Relaxed surfaces of YHfN2 (R-3m)

Miller indices refer to the conventional cell with roughly a = 3.3 Å, c = 16.5 Å. A slab's termination, or an adsorbate's site, needn't be the most stable one. Unless it was free, the lattice is the bulk crystal's, which may come from another functional.

A (10-14) slab (7 Hf, 14 N and 7 Y atoms), relaxed in r2SCAN:
28
Lattice="3.2969 0 0 0 6.6656 0 0 0 29.5169" pbc="T T F"
Y 1.648 1.76 7.731
N 0 3.576 7.702
N 0 6.641 7.79
Hf 1.648 5.1 7.897
N 1.648 5.175 9.972
Hf 0 0.106 10.099
N 1.648 1.629 10.09
Y 0 3.371 10.112
N 0 0.142 12.356
Hf 1.648 1.703 12.407
Y 1.648 5.035 12.404
N 0 3.26 12.523
N 1.648 1.777 14.686
Y 0 0 14.758
Hf 0 3.333 14.758
N 1.648 4.888 14.83
N 0 3.405 16.994
Y 1.648 1.63 17.113
Hf 1.648 4.963 17.11
N 0 6.524 17.161
Y 0 3.295 19.405
N 1.648 5.036 19.427
Hf 0 6.56 19.418
N 1.648 1.491 19.545
Hf 1.648 1.565 21.62
N 0 0.024 21.727
N 0 3.09 21.814
Y 1.648 4.906 21.786

A (10-17) slab (14 Hf, 28 N and 14 Y atoms), relaxed in r2SCAN:
56
Lattice="6.5938 0 0 -1.6484 8.6209 0 0 0 27.9848" pbc="T T F"
Y 4.947 8.248 7.621
N -0.097 6.832 8.314
N 3.395 6.836 8.323
Hf 1.643 5.548 8.708
Hf 4.949 5.37 8.818
N 3.28 3.94 8.978
N 0.026 3.984 9.041
Y 1.649 2.265 9.333
Y 4.937 2.214 9.381
N 0.001 0.481 9.884
N 3.298 0.559 10.061
Hf 0.034 7.707 10.343
Hf 3.269 7.697 10.346
N 1.653 6.117 10.708
N 4.945 6.086 10.769
Y 0.012 4.384 11.347
Y 3.286 4.378 11.337
N 1.644 2.706 11.773
N 4.951 2.708 11.785
Hf 0.005 1.201 12.132
Hf 3.295 1.224 12.174
N -0.004 8.308 12.524
N 3.302 8.307 12.519
Y 1.649 6.626 13.091
Y 4.945 6.618 13.107
N -0.001 4.943 13.666
N 3.298 4.943 13.664
Hf 1.646 3.414 13.997
Hf 4.948 3.41 13.987
N 0.001 1.881 14.319
N 3.295 1.881 14.32
Y 1.648 0.206 14.878
Y 4.945 0.198 14.894
N 1.644 7.138 15.465
N 4.949 7.137 15.461
Hf 3.299 5.6 15.811
Hf -0.005 5.623 15.853
N 1.643 4.116 16.2
N 4.95 4.118 16.212
Y -0.012 2.44 16.638
Y 3.308 2.446 16.648
N 1.649 0.738 17.216
N 4.941 0.707 17.277
Hf 1.676 7.748 17.639
Hf 4.912 7.738 17.642
N 3.296 6.265 17.923
N -0.001 6.343 18.101
Y 1.657 4.61 18.603
Y 4.945 4.559 18.652
N -0.026 2.84 18.944
N 3.314 2.884 19.006
Hf 1.644 1.454 19.167
Hf 4.95 1.276 19.277
N -1.551 8.613 19.671
N 1.55 8.609 19.662
Y -0.001 7.197 20.364
